Relaxed structures from a DFT study of interstitial H near the interface of SiO2 on Si0.75Ge0.25(001) strained to Si

They can include metastable forms and reference structures, such as a clean host or a free molecule. Learned potentials proposed many of the starting structures, and made any amorphous part.

A periodic cell (Ge20H7O69Si113, charge +1), relaxed in r2SCAN:
209
Lattice="10.8886 0 0 0 10.8886 0 0.5327 0.1803 30.2467" pbc="T T T"
O 2.788 8.235 0.121
O 8.365 2.703 0.225
Si 4.41 4.119 0.63
Si 1.647 7.128 0.585
Si 3.94 9.33 0.624
Si 1.311 1.304 0.73
Si 7.261 1.583 0.759
Si 7.429 7.362 0.789
Si 9.099 9.091 0.849
Si 9.444 3.797 0.854
Si 2.795 5.412 1.816
Si 2.839 0.044 1.978
Si 8.308 5.518 1.993
Si 0.095 8.199 1.994
Si 5.558 8.202 1.951
Si 5.688 2.781 2.051
Si 8.261 10.872 2.133
Si 10.924 2.604 2.183
Si 4.223 1.413 3.33
Si 1.495 4.074 3.313
Si 4.178 6.774 3.255
Si 6.99 4.15 3.418
Si 9.692 6.799 3.395
Si 1.472 9.563 3.354
Si 6.825 9.551 3.426
Si 9.607 1.284 3.54
Si 2.874 2.768 4.707
Ge 5.515 5.451 4.746
Si 2.861 8.172 4.661
Si 8.286 8.191 4.717
Ge 5.495 0.028 4.807
Si 8.304 2.761 4.798
Ge 0.138 5.407 4.77
Ge 0.121 10.824 4.852
Ge 1.53 6.835 6.138
Ge 6.932 6.842 6.148
Si 4.143 9.501 6.15
Ge 1.519 1.403 6.153
Ge 6.925 1.411 6.189
Si 4.182 4.081 6.163
Si 9.657 4.061 6.192
Si 9.603 9.479 6.196
Si 2.863 5.449 7.548
Si 8.294 5.434 7.525
Si 5.537 8.197 7.534
Si 10.996 8.154 7.536
Si 2.836 10.877 7.538
Si 11.012 2.727 7.564
Si 5.541 2.761 7.556
Si 8.289 10.887 7.554
Si 4.179 1.382 8.876
Si 9.635 1.37 8.922
Si 1.509 4.072 8.9
Si 6.943 4.086 8.905
Si 4.2 6.832 8.915
Si 9.644 6.793 8.886
Si 1.469 9.517 8.892
Si 6.91 9.536 8.9
Si 8.289 8.164 10.225
Si 2.877 2.74 10.276
Si 8.295 2.748 10.294
Ge 5.568 5.441 10.297
Ge 10.997 5.405 10.275
Si 2.845 8.203 10.277
Ge 5.52 10.913 10.274
Ge 10.989 10.86 10.303
Ge 1.529 1.372 11.685
Ge 6.888 1.418 11.705
Si 4.214 4.068 11.698
Si 9.651 4.064 11.707
Ge 1.509 6.794 11.674
Ge 6.973 6.832 11.702
Si 9.589 9.473 11.651
Si 4.16 9.568 11.685
Si 10.932 8.104 13.009
Si 5.552 8.239 12.999
Si 8.218 10.826 12.991
Si 11.033 2.719 13.051
Si 2.906 5.434 13.068
Si 8.331 5.431 13.1
Si 2.855 10.905 13.137
Si 5.534 2.782 13.165
Si 9.601 1.289 14.256
Si 1.415 9.431 14.316
Si 1.55 4.059 14.407
Si 4.264 6.888 14.371
Si 6.873 9.53 14.432
Si 6.974 4.134 14.506
Si 9.646 6.799 14.5
Si 4.183 1.417 14.563
Si 10.896 10.753 15.588
Si 8.369 2.651 15.708
Si 2.802 8.159 15.699
Ge 11.087 5.41 15.819
Ge 5.768 5.743 15.839
Si 8.273 8.223 15.8
Si 3.027 2.978 15.937
Ge 5.573 10.916 15.914
O 1.077 0.889 16.294
Si 10.075 3.615 16.985
Si 4.207 4.605 17.077
Si 1.815 6.573 17.118
Si 3.949 9.608 17.101
Si 9.417 9.759 17.097
Si 7.295 1.16 17.159
Si 0.817 2.01 17.436
O 2.323 2.63 17.44
Ge 6.939 7.184 17.491
O 3.029 5.607 17.65
O 8.368 10.905 17.658
H 3.02 10.529 17.814
O 5.015 3.977 18.344
H 9.653 3.978 18.35
O 1.11 7.218 18.437
O 9.994 8.97 18.421
O 6.8 2.006 18.467
Si 5.345 8.565 18.609
O 0.339 1.216 18.765
Si 6.317 3.413 19.105
O 7.546 4.478 19.145
O 9.594 6.414 19.181
Si 10.633 7.67 19.158
Si 8.01 6.032 19.362
O 5.931 9.868 19.451
O 4.793 7.531 19.775
Si 10.918 1.249 20.342
O 5.838 3.139 20.612
O 9.321 1.189 20.679
O 11.04 8.132 20.66
O 0.654 2.615 20.911
Si 5.623 10.437 20.939
O 4.627 0.816 21.001
O 7.747 6.342 20.954
O 0.684 10.787 20.978
O 3.247 2.999 21.251
Si 4.588 7.691 21.376
Si 4.706 2.368 21.457
O 1.575 4.988 21.648
Si 10.902 9.444 21.586
O 7.016 10.937 21.567
O 3.062 7.278 21.726
Si 8.58 0.268 21.796
Si 1.767 3.364 21.797
O 4.925 9.229 21.778
O 9.318 9.714 21.821
O 5.549 6.721 22.238
Si 7.042 6.13 22.397
Si 2.352 6.084 22.544
O 7.003 4.572 22.864
O 5.211 2.542 22.994
O 0.725 9.17 23.01
O 8.76 0.974 23.235
O 1.512 2.848 23.309
O 3.493 5.243 23.332
O 7.78 6.969 23.583
O 1.394 6.718 23.686
Si 6.221 3.509 23.812
H 1.979 3.27 24.036
Si 0.674 8.068 24.169
O 10.076 7.709 24.611
Si 8.121 1.22 24.682
O 7.226 2.565 24.659
O 5.365 4.366 24.896
Si 3.957 5.135 24.862
Si 8.601 7.193 24.951
O 7.25 10.803 25.142
O 4.098 6.606 25.516
O 1.414 8.707 25.472
O 2.773 4.276 25.571
O 9.373 1.464 25.686
O 8.697 5.772 25.75
O 7.966 8.344 25.915
O 5.463 8.872 25.944
Si 6.929 9.57 26.146
O 0.802 2.739 26.387
H 2.599 10.76 26.456
Si 4.625 7.656 26.618
Si 2.186 9.379 26.681
Si 10.205 2.24 26.809
Si 2.077 3.614 26.863
O 9.39 3.576 27.246
Si 8.983 5.159 27.22
O 3.305 8.387 27.269
O 3.147 2.632 27.564
O 5.325 4.156 27.645
O 6.966 10.193 27.649
O 5.469 6.835 27.729
O 1.677 4.806 27.877
O 10.212 6.026 27.869
O 10.462 1.069 27.95
O 5.391 1.445 27.956
O 1.021 9.545 27.99
O 7.646 5.333 28.099
Si 4.602 2.825 28.244
Si 6.057 5.441 28.334
H 0.925 8.683 28.467
Si 6.181 0.24 28.717
Si 0.587 5.576 28.786
Si 10.954 10.773 28.894
O 1.325 6.895 29.426
O 9.861 9.771 29.488
O 5.121 10.203 29.524
H 7.728 7.346 29.584
O 7.251 0.952 29.689
O 4.447 3.119 29.828
O 10.931 4.56 29.899
O 5.761 5.386 29.93
H 2.353 2.438 29.988
O 1.035 0.356 30.05

A periodic cell (Ge20H7O69Si113, charge +1), relaxed in r2SCAN:
209
Lattice="10.8886 0 0 0 10.8886 0 0.5327 0.1803 30.2467" pbc="T T T"
O 8.424 8.342 0.039
H 1.984 2.66 0.142
O 2.818 8.215 0.117
O 8.311 2.74 0.193
Si 4.428 4.065 0.621
Si 1.677 7.102 0.561
Si 3.912 9.36 0.596
Si 9.612 9.577 0.599
Si 7.237 1.599 0.723
Si 7.167 7.129 0.665
Si 1.414 1.459 0.76
Si 9.444 3.769 0.81
Si 2.814 5.389 1.794
Si 8.326 5.511 1.944
Si 5.535 8.23 1.929
Si 0.185 8.271 1.949
Si 2.86 0.085 1.981
Si 8.333 0.034 2.051
Si 5.706 2.778 2.067
Si 10.889 2.602 2.196
Si 4.189 6.757 3.238
Si 4.252 1.418 3.34
Si 1.499 4.072 3.288
Si 9.694 6.879 3.303
Si 6.919 9.539 3.337
Si 7.013 4.16 3.409
Si 1.525 9.597 3.362
Si 9.604 1.294 3.559
Si 2.883 2.775 4.699
Ge 0.14 5.448 4.696
Ge 5.54 5.462 4.735
Si 2.894 8.177 4.652
Si 8.315 8.202 4.697
Ge 5.565 10.905 4.747
Si 8.313 2.777 4.805
Ge 0.138 10.832 4.847
Ge 1.533 1.416 6.147
Si 4.194 4.091 6.147
Ge 1.532 6.846 6.108
Ge 6.955 6.856 6.131
Si 4.195 9.509 6.117
Ge 6.938 1.412 6.179
Si 9.682 4.098 6.16
Si 9.622 9.488 6.189
Si 0.139 2.753 7.545
Si 5.546 2.762 7.542
Si 8.313 5.447 7.511
Si 2.869 5.46 7.526
Si 5.561 8.207 7.524
Si 11.012 8.16 7.526
Si 2.868 10.883 7.509
Si 8.306 10.898 7.546
Si 4.19 1.389 8.869
Si 9.651 1.39 8.906
Si 1.523 4.085 8.891
Si 6.956 4.091 8.885
Si 4.21 6.842 8.897
Si 9.658 6.802 8.88
Si 1.495 9.525 8.87
Si 6.928 9.547 8.895
Si 8.302 8.172 10.22
Si 2.886 2.748 10.267
Si 8.304 2.756 10.286
Ge 5.576 5.445 10.279
Ge 11.008 5.413 10.271
Si 2.857 8.209 10.268
Ge 5.53 10.919 10.268
Ge 11.009 10.873 10.281
Si 9.605 9.486 11.638
Ge 1.537 1.38 11.678
Ge 6.896 1.426 11.702
Si 4.223 4.076 11.689
Si 9.658 4.072 11.703
Ge 1.518 6.804 11.672
Ge 6.978 6.838 11.691
Si 4.169 9.575 11.681
Si 11.039 2.723 13.047
Si 10.939 8.115 13.007
Si 5.557 8.24 12.996
Si 8.228 10.83 12.983
Si 2.914 5.439 13.066
Si 8.334 5.438 13.094
Si 2.861 10.911 13.134
Si 5.537 2.789 13.162
Si 9.606 1.294 14.252
Si 1.421 9.44 14.318
Si 1.556 4.062 14.406
Si 4.268 6.892 14.374
Si 6.881 9.531 14.428
Si 6.976 4.141 14.504
Si 9.645 6.809 14.497
Si 4.183 1.424 14.564
Si 10.892 10.754 15.592
Si 8.371 2.656 15.701
Si 2.805 8.165 15.703
Ge 11.089 5.417 15.812
Ge 5.765 5.741 15.846
Si 8.264 8.219 15.811
Ge 5.578 10.919 15.906
Si 3.018 2.975 15.952
O 1.061 0.895 16.308
Si 10.069 3.628 16.979
Si 4.202 4.604 17.088
Si 1.809 6.58 17.123
Si 3.956 9.616 17.101
Si 9.412 9.757 17.102
Si 7.295 1.166 17.154
Si 0.796 2.013 17.452
O 2.306 2.63 17.45
Ge 6.929 7.18 17.511
O 3.023 5.612 17.649
O 8.365 10.909 17.653
H 3.023 10.548 17.794
H 9.632 4.007 18.334
O 5.011 3.985 18.358
O 1.095 7.218 18.438
O 9.986 8.971 18.425
O 6.794 2.014 18.455
Si 5.326 8.564 18.629
O 11.177 1.221 18.771
Si 6.308 3.407 19.12
O 7.537 4.474 19.169
O 9.583 6.423 19.203
Si 10.626 7.677 19.176
Si 8.003 6.027 19.39
O 5.925 9.852 19.478
O 4.733 7.534 19.773
Si 10.896 1.25 20.36
O 5.825 3.106 20.617
O 9.309 1.188 20.738
O 11.042 8.145 20.669
O 0.641 2.623 20.897
O 4.624 0.786 21.035
O 7.735 6.334 20.979
Si 5.622 10.408 20.976
O 0.684 10.792 20.977
O 3.234 2.982 21.245
Si 4.545 7.664 21.383
Si 4.689 2.346 21.471
Si 10.923 9.45 21.615
O 7.018 10.901 21.603
O 1.559 4.978 21.652
Si 1.756 3.356 21.797
O 3.021 7.269 21.752
O 4.926 9.189 21.801
Si 8.578 0.253 21.856
O 9.34 9.713 21.867
O 5.497 6.65 22.202
Si 6.998 6.096 22.406
Si 2.298 6.08 22.575
O 6.989 4.536 22.866
O 5.178 2.536 23.009
O 0.774 9.181 23.022
O 8.732 0.947 23.305
O 1.494 2.82 23.298
O 3.427 5.239 23.378
O 7.675 6.946 23.615
O 1.311 6.708 23.688
Si 6.191 3.497 23.831
H 1.996 3.188 24.031
Si 0.632 8.083 24.19
O 9.978 7.788 24.487
Si 8.062 1.19 24.742
O 7.178 2.546 24.691
O 5.344 4.385 24.895
Si 3.899 5.097 24.902
Si 8.564 7.206 24.933
O 7.159 10.776 25.16
O 1.302 8.633 25.543
O 2.771 4.127 25.573
O 3.985 6.552 25.597
O 8.772 5.803 25.743
O 9.272 1.417 25.799
O 7.905 8.317 25.935
O 5.382 8.833 25.988
Si 6.848 9.53 26.154
H 2.65 10.651 26.295
O 0.744 2.621 26.445
Si 4.477 7.658 26.67
Si 2.029 9.404 26.756
Si 10.126 2.2 26.911
Si 2.006 3.541 26.867
Si 8.946 5.171 27.218
O 9.371 3.605 27.252
O 3.181 8.387 27.321
O 5.204 4.158 27.622
O 3.054 2.623 27.69
O 1.553 4.818 27.747
O 6.945 10.148 27.669
O 5.346 6.838 27.783
O 5.374 1.433 27.872
O 0.913 9.787 27.903
O 7.538 5.325 27.987
O 10.09 6.05 28.016
O 10.277 1.14 28.155
Si 4.564 2.79 28.229
Si 5.964 5.43 28.292
Si 6.147 0.248 28.679
Si 0.553 5.541 28.78
Si 11.132 10.866 28.924
H 9.057 8.328 29.341
O 1.35 6.758 29.494
H 7.364 7.059 29.512
O 5.083 10.236 29.506
O 7.206 0.962 29.669
O 1.412 0.699 29.769
O 4.581 3.014 29.833
O 10.964 4.441 29.857
O 5.759 5.338 29.914

A periodic cell (Ge20H7O69Si113, charge +1), relaxed in r2SCAN:
209
Lattice="10.8886 0 0 0 10.8886 0 0.5327 0.1803 30.2467" pbc="T T T"
O 8.394 2.773 0.229
O 2.853 8.221 0.174
Si 4.43 4.085 0.639
Si 1.282 1.28 0.698
Si 7.311 1.613 0.739
Si 1.748 7.135 0.716
Si 9.126 9.106 0.746
Si 3.984 9.358 0.67
Si 7.448 7.376 0.774
Si 9.464 3.848 0.904
Si 2.852 5.381 1.873
Si 2.832 0.062 1.977
Si 8.297 5.543 2.022
Si 0.074 8.2 1.968
Si 5.598 8.215 1.972
Si 5.714 2.762 2.056
Si 8.307 10.873 2.087
Si 0.066 2.614 2.18
Si 4.233 1.41 3.334
Si 1.507 4.07 3.341
Si 4.218 6.788 3.282
Si 1.481 9.554 3.339
Si 6.989 4.153 3.428
Si 9.702 6.809 3.406
Si 6.871 9.576 3.418
Si 9.624 1.289 3.523
Si 2.895 2.766 4.723
Si 2.871 8.177 4.666
Si 8.308 8.209 4.726
Ge 5.516 0.029 4.803
Si 8.316 2.759 4.792
Ge 0.149 5.414 4.781
Ge 5.532 5.45 4.772
Ge 0.129 10.822 4.842
Ge 1.541 6.842 6.147
Si 4.16 9.505 6.15
Ge 1.53 1.396 6.153
Ge 6.935 1.417 6.191
Si 4.19 4.085 6.181
Si 9.665 4.061 6.192
Ge 6.952 6.853 6.154
Si 9.618 9.489 6.208
Si 8.306 5.436 7.531
Si 5.546 8.199 7.539
Si 11.007 8.161 7.546
Si 2.849 10.877 7.541
Si 11.021 2.725 7.564
Si 5.553 2.763 7.565
Si 2.869 5.453 7.56
Si 8.296 10.894 7.561
Si 4.186 1.385 8.883
Si 9.641 1.376 8.929
Si 1.512 4.072 8.905
Si 6.951 4.092 8.912
Si 4.208 6.836 8.924
Si 9.652 6.796 8.893
Si 1.48 9.521 8.9
Si 6.916 9.541 8.906
Si 8.293 8.166 10.23
Si 2.88 2.742 10.281
Si 8.3 2.752 10.303
Ge 5.573 5.443 10.304
Ge 11 5.405 10.282
Si 2.85 8.205 10.287
Ge 5.523 10.914 10.281
Ge 10.995 10.864 10.308
Ge 1.531 1.377 11.692
Ge 6.888 1.422 11.713
Si 4.215 4.071 11.704
Si 9.652 4.068 11.717
Ge 1.51 6.796 11.683
Ge 6.974 6.837 11.709
Si 9.592 9.478 11.655
Si 4.162 9.572 11.694
Si 10.931 8.107 13.016
Si 5.551 8.239 13.007
Si 8.218 10.827 12.995
Si 11.034 2.722 13.06
Si 2.905 5.435 13.078
Si 8.329 5.435 13.108
Si 2.854 10.908 13.146
Si 5.53 2.785 13.173
Si 9.598 1.293 14.261
Si 1.412 9.434 14.324
Si 1.548 4.06 14.419
Si 4.259 6.891 14.381
Si 6.872 9.532 14.437
Si 6.968 4.138 14.513
Si 9.64 6.805 14.508
Si 4.176 1.422 14.574
Si 10.887 10.753 15.595
Si 8.363 2.655 15.711
Si 2.797 8.163 15.71
Ge 11.083 5.417 15.823
Ge 5.757 5.741 15.849
Si 8.262 8.223 15.811
Ge 5.57 10.918 15.916
Si 3.013 2.974 15.959
O 1.062 0.892 16.306
Si 10.065 3.627 16.985
Si 4.196 4.605 17.091
Si 1.806 6.578 17.131
Si 3.945 9.616 17.107
Si 9.408 9.759 17.104
Si 7.288 1.162 17.161
Si 0.792 2.012 17.447
O 2.302 2.627 17.459
Ge 6.922 7.185 17.502
O 3.019 5.611 17.66
O 8.359 10.907 17.661
H 3.015 10.543 17.81
H 9.643 3.994 18.349
O 5.005 3.981 18.358
O 1.096 7.218 18.449
O 9.984 8.972 18.427
O 6.788 2.007 18.466
Si 5.327 8.569 18.625
O 11.161 1.219 18.762
Si 6.31 3.41 19.112
O 7.54 4.474 19.145
O 9.578 6.423 19.198
Si 10.62 7.676 19.173
Si 7.995 6.03 19.366
O 5.924 9.864 19.469
O 4.749 7.542 19.782
Si 10.886 1.263 20.349
O 5.836 3.129 20.618
O 9.301 1.216 20.741
O 11.029 8.146 20.67
O 0.644 2.635 20.875
O 4.611 0.813 21.005
O 7.708 6.337 20.951
Si 5.611 10.435 20.957
O 0.666 10.803 20.97
O 3.236 3.013 21.221
Si 4.548 7.695 21.386
Si 4.686 2.369 21.452
O 1.56 5.002 21.619
Si 10.896 9.461 21.597
O 7 10.939 21.59
O 3.019 7.305 21.744
Si 8.562 0.271 21.843
Si 1.755 3.38 21.766
O 4.912 9.226 21.793
O 9.311 9.724 21.836
O 5.503 6.702 22.23
Si 7 6.121 22.392
Si 2.288 6.108 22.545
O 6.969 4.566 22.869
O 5.164 2.551 22.996
O 0.732 9.203 23.014
O 8.717 0.939 23.305
O 1.495 2.855 23.273
O 3.425 5.282 23.356
O 7.738 6.97 23.566
O 1.277 6.719 23.65
Si 6.176 3.511 23.818
H 1.972 3.26 24.002
Si 0.632 8.101 24.177
O 9.999 7.827 24.584
Si 8.04 1.2 24.735
O 7.167 2.562 24.675
O 5.319 4.382 24.891
Si 3.9 5.132 24.875
Si 8.555 7.236 24.927
O 7.123 10.799 25.166
O 1.4 8.651 25.482
O 2.732 4.218 25.551
O 4.023 6.577 25.586
O 8.728 5.821 25.728
O 9.258 1.44 25.781
O 7.831 8.328 25.894
O 5.327 8.88 26.078
Si 6.82 9.562 26.177
H 2.946 10.533 26.217
O 0.751 2.656 26.369
Si 4.495 7.635 26.709
Si 2.13 9.416 26.69
Si 2.031 3.525 26.82
Si 10.14 2.228 26.865
O 9.397 3.634 27.236
Si 8.962 5.199 27.195
O 3.116 8.258 27.386
O 3.122 2.602 27.561
O 5.296 4.147 27.655
O 6.952 10.189 27.673
O 1.604 4.728 27.828
O 5.359 6.819 27.813
O 1.058 9.929 27.787
O 10.189 6.055 27.901
O 5.377 1.444 27.97
O 7.606 5.381 28.042
O 10.352 1.199 28.108
Si 4.572 2.813 28.248
Si 6.026 5.433 28.341
H 2.104 7.311 28.591
Si 6.194 0.261 28.732
Si 0.571 5.534 28.736
Si 11.005 10.773 28.808
O 1.568 6.845 29.295
O 9.898 9.748 29.41
H 7.703 7.311 29.586
O 5.155 10.228 29.572
O 7.273 1.007 29.67
O 4.408 3.119 29.834
H 2.319 2.399 29.938
O 5.794 5.342 29.947
O 10.996 4.737 30.023
O 0.962 0.332 30.104

A periodic cell (Ge20H7O69Si113, charge +1), relaxed in r2SCAN:
209
Lattice="10.8886 0 0 0 10.8886 0 0.5327 0.1803 30.2467" pbc="T T T"
O 2.821 8.191 0.125
O 8.338 2.693 0.233
Si 4.401 4.107 0.618
Si 1.675 7.087 0.572
Si 3.947 9.304 0.611
Si 1.262 1.228 0.697
Si 7.254 1.569 0.769
Si 9.449 3.774 0.814
Si 7.43 7.353 0.767
Si 9.111 9.072 0.894
Si 2.824 5.413 1.835
Si 2.833 0.021 1.949
Si 5.574 8.203 1.946
Si 5.674 2.764 2.04
Si 8.328 5.506 1.96
Si 0.13 8.18 1.97
Si 0.068 2.614 2.148
Si 8.281 10.877 2.137
Si 4.211 1.397 3.311
Si 1.512 4.073 3.306
Si 4.206 6.769 3.258
Si 1.482 9.555 3.344
Si 6.996 4.143 3.388
Si 9.694 6.799 3.371
Si 6.844 9.544 3.421
Si 9.647 1.293 3.521
Si 2.88 2.758 4.701
Ge 5.539 5.443 4.74
Si 2.876 8.166 4.652
Si 8.299 8.184 4.713
Si 8.318 2.759 4.771
Ge 0.149 5.409 4.752
Ge 0.138 10.822 4.843
Ge 5.501 10.915 4.789
Si 4.195 4.074 6.15
Ge 1.54 6.833 6.127
Ge 6.948 6.835 6.144
Si 4.155 9.499 6.139
Ge 1.531 1.399 6.15
Ge 6.937 1.411 6.167
Si 9.666 4.062 6.173
Si 9.616 9.477 6.186
Si 5.555 2.758 7.543
Si 2.875 5.444 7.535
Si 8.309 5.43 7.519
Si 5.547 8.194 7.524
Si 11.009 8.154 7.528
Si 2.851 10.874 7.531
Si 8.297 10.886 7.539
Si 11.02 2.728 7.551
Si 4.193 1.382 8.867
Si 9.642 1.371 8.91
Si 1.518 4.071 8.889
Si 6.954 4.085 8.896
Si 4.209 6.83 8.905
Si 9.657 6.792 8.878
Si 1.481 9.516 8.884
Si 6.92 9.536 8.889
Si 8.3 8.164 10.214
Si 2.888 2.74 10.265
Si 8.304 2.747 10.287
Ge 5.578 5.441 10.287
Ge 11.009 5.405 10.268
Si 2.855 8.201 10.27
Ge 5.531 10.912 10.267
Ge 10.999 10.863 10.291
Si 9.599 9.476 11.64
Ge 1.538 1.375 11.675
Ge 6.896 1.419 11.699
Si 4.222 4.07 11.689
Si 9.66 4.066 11.7
Ge 1.518 6.795 11.67
Ge 6.982 6.835 11.693
Si 4.169 9.569 11.678
Si 11.044 2.722 13.045
Si 10.94 8.108 13.002
Si 5.562 8.24 12.993
Si 8.228 10.827 12.982
Si 2.916 5.435 13.064
Si 8.34 5.435 13.092
Si 2.863 10.908 13.13
Si 5.541 2.786 13.157
Si 9.61 1.292 14.246
Si 1.422 9.435 14.309
Si 1.559 4.062 14.404
Si 4.273 6.89 14.366
Si 6.884 9.534 14.425
Si 6.98 4.139 14.499
Si 9.652 6.805 14.494
Si 4.188 1.424 14.556
Si 10.901 10.757 15.583
Si 8.378 2.656 15.697
Si 2.81 8.164 15.692
Ge 11.095 5.418 15.812
Ge 5.774 5.746 15.838
Si 8.279 8.227 15.798
Si 3.03 2.979 15.941
Ge 5.584 10.925 15.902
O 1.077 0.898 16.29
Si 10.079 3.625 16.976
Si 4.213 4.608 17.079
Si 1.821 6.582 17.116
Si 3.957 9.621 17.085
Si 9.423 9.764 17.094
Si 7.303 1.17 17.151
Si 0.814 2.015 17.436
O 2.322 2.631 17.441
Ge 6.943 7.191 17.491
O 3.033 5.613 17.645
O 8.373 10.912 17.649
H 3.025 10.546 17.79
O 5.023 3.987 18.348
H 9.649 3.993 18.337
O 1.114 7.228 18.432
O 10 8.98 18.418
O 6.811 2.021 18.455
Si 5.344 8.58 18.6
O 11.204 1.22 18.756
Si 6.328 3.422 19.106
O 7.554 4.491 19.146
O 9.601 6.429 19.183
Si 10.641 7.684 19.163
Si 8.018 6.045 19.366
O 5.935 9.876 19.445
O 4.763 7.549 19.75
Si 10.925 1.255 20.343
O 5.856 3.139 20.611
O 9.336 1.199 20.717
O 11.053 8.148 20.659
O 0.674 2.626 20.883
Si 5.64 10.433 20.942
O 4.653 0.819 21.013
O 7.752 6.36 20.955
O 0.708 10.797 20.965
O 3.265 3.003 21.242
Si 4.566 7.695 21.355
Si 4.722 2.373 21.461
O 1.588 4.995 21.622
Si 10.941 9.457 21.599
O 7.04 10.911 21.568
O 3.04 7.298 21.712
Si 8.597 0.265 21.827
Si 1.782 3.374 21.778
O 4.933 9.223 21.77
O 9.36 9.727 21.858
O 5.521 6.697 22.188
Si 7.021 6.142 22.386
Si 2.336 6.099 22.534
O 7.008 4.586 22.86
O 5.221 2.558 22.998
O 0.793 9.188 23.006
O 8.736 0.967 23.274
O 1.516 2.858 23.288
O 3.486 5.275 23.327
O 7.702 7.007 23.584
O 1.359 6.714 23.664
Si 6.22 3.535 23.818
H 1.994 3.268 24.015
Si 0.672 8.082 24.167
O 10.028 7.765 24.484
Si 8.093 1.236 24.715
O 7.224 2.597 24.676
O 5.362 4.402 24.889
Si 3.944 5.162 24.857
Si 8.586 7.242 24.91
O 7.186 10.843 25.183
O 2.772 4.261 25.538
O 4.078 6.622 25.534
O 1.351 8.642 25.514
O 9.334 1.452 25.74
O 8.715 5.838 25.728
O 7.976 8.389 25.903
O 5.45 8.882 26.021
H 2.819 10.626 26.122
Si 6.91 9.58 26.161
O 0.785 2.715 26.362
Si 4.554 7.678 26.662
Si 2.152 9.437 26.657
Si 10.174 2.287 26.82
Si 2.067 3.592 26.82
O 9.372 3.644 27.189
Si 8.979 5.223 27.197
O 3.244 8.403 27.292
O 3.151 2.62 27.524
O 5.336 4.142 27.648
O 7.042 10.18 27.693
O 1.653 4.781 27.824
O 5.401 6.833 27.766
O 1.084 9.947 27.799
O 10.206 6.061 27.886
O 5.404 1.444 27.983
O 10.373 1.237 28.074
O 7.628 5.398 28.062
Si 4.586 2.822 28.235
Si 6.041 5.449 28.324
Si 6.181 0.23 28.727
Si 0.587 5.543 28.762
H 8.988 9.732 28.819
Si 11.063 10.847 28.753
O 9.807 9.811 29.343
O 1.375 6.754 29.49
O 5.127 10.173 29.509
H 7.739 7.383 29.552
O 7.266 0.897 29.715
H 2.295 2.238 29.842
O 4.382 3.132 29.817
O 10.897 4.472 29.815
O 5.784 5.359 29.93
O 0.836 0.273 30.169
